Relaxed crystal structures

MgNb2Co3Sb3 (Imm2), relaxed in r2SCAN:
{"group": "Imm2", "cell": {"a": 4.203, "b": 12.595, "c": 5.937}, "sites": [["Mg", "2a", 0, 0, 0], ["Nb", "4d", 0, 0.3327, 0.0111], ["Co", "2b", 0, 0.5, 0.231], ["Co", "4d", 0, 0.1747, 0.2708], ["Sb", "2a", 0, 0, 0.5006], ["Sb", "4d", 0, 0.3395, 0.5112]]}

MgNb2Ni3Sb4 (I-42d), relaxed in r2SCAN:
{"group": "I-42d", "cell": {"a": 8.941, "c": 9.005}, "sites": [["Mg", "4a", 0, 0, 0], ["Nb", "8d", 0.3725, 0.25, 0.125], ["Ni", "4b", 0, 0, 0.5], ["Ni", "8d", 0.8817, 0.25, 0.125], ["Sb", "16e", 0.8292, 0.0838, 0.7013]]}

MgNb4Se8 (F-43m), relaxed in r2SCAN:
{"group": "F-43m", "cell": {"a": 10.566}, "sites": [["Mg", "4a", 0, 0, 0], ["Nb", "16e", 0.6046, 0.6046, 0.6046], ["Se", "16e", 0.3671, 0.3671, 0.3671], ["Se", "16e", 0.8625, 0.8625, 0.8625]]}

NaMg3NbAs4 (P-43m), relaxed in r2SCAN:
{"group": "P-43m", "cell": {"a": 6.308}, "sites": [["Nb", "1a", 0, 0, 0], ["Na", "1b", 0.5, 0.5, 0.5], ["Mg", "3d", 0.5, 0, 0], ["As", "4e", 0.2278, 0.2278, 0.2278]]}

Cu4MgNb2Te8 (I-4m2), relaxed in r2SCAN:
{"group": "I-4m2", "cell": {"a": 8.399, "c": 12.925}, "sites": [["Mg", "2a", 0, 0, 0], ["Nb", "4e", 0, 0, 0.2572], ["Cu", "8h", 0.2414, 0.7414, 0.25], ["Te", "8i", 0.2605, 0, 0.1363], ["Te", "8i", 0.2535, 0, 0.6262]]}

Cu4MgNb2Te8 (C2), relaxed in r2SCAN:
{"group": "I2", "cell": {"a": 8.611, "b": 11.85, "c": 8.801, "beta": 91.34}, "sites": [["Mg", "2a", 0, 0, 0], ["Nb", "4c", 0.261, -0.0082, 0.7376], ["Cu", "2a", 0, 0.49, 0], ["Cu", "2b", 0.5, 0.5001, 0], ["Cu", "4c", 0.2429, 0.2416, 0.7477], ["Te", "4c", 0.277, 0.1161, 0.9867], ["Te", "4c", 0.5067, 0.8639, 0.7419], ["Te", "4c", 0.2517, 0.1239, 0.4945], ["Te", "4c", 0.0035, 0.8644, 0.7356]]}

Cu4MgNb2Te8 (C222), relaxed in r2SCAN:
{"group": "C222", "cell": {"a": 11.864, "b": 12.927, "c": 5.939}, "sites": [["Mg", "2a", 0, 0, 0], ["Nb", "4g", 0, 0.2552, 0], ["Cu", "4h", 0, 0.2531, 0.5], ["Cu", "4k", 0.25, 0.25, 0.9791], ["Te", "8l", 0.1326, 0.1358, 0.2596], ["Te", "8l", 0.1245, 0.3735, 0.746]]}

Cu4MgNb2Te8 (I-42m), relaxed in r2SCAN:
{"group": "I-42m", "cell": {"a": 5.938, "c": 25.483}, "sites": [["Mg", "2a", 0, 0, 0], ["Nb", "4e", 0, 0, 0.1293], ["Cu", "8h", 0, 0.5, 0.1293], ["Te", "8i", 0.263, 0.263, 0.069], ["Te", "8i", 0.2506, 0.2506, 0.8104]]}

Cu4MgNb2Te8 (P-4m2), relaxed in r2SCAN:
{"group": "P-4m2", "cell": {"a": 8.424, "c": 6.457}, "sites": [["Mg", "1a", 0, 0, 0], ["Nb", "2g", 0, 0.5, 0.5098], ["Cu", "4i", 0.2545, 0.2545, 0.5], ["Te", "4j", 0.253, 0, 0.7364], ["Te", "4k", 0.253, 0.5, 0.7439]]}
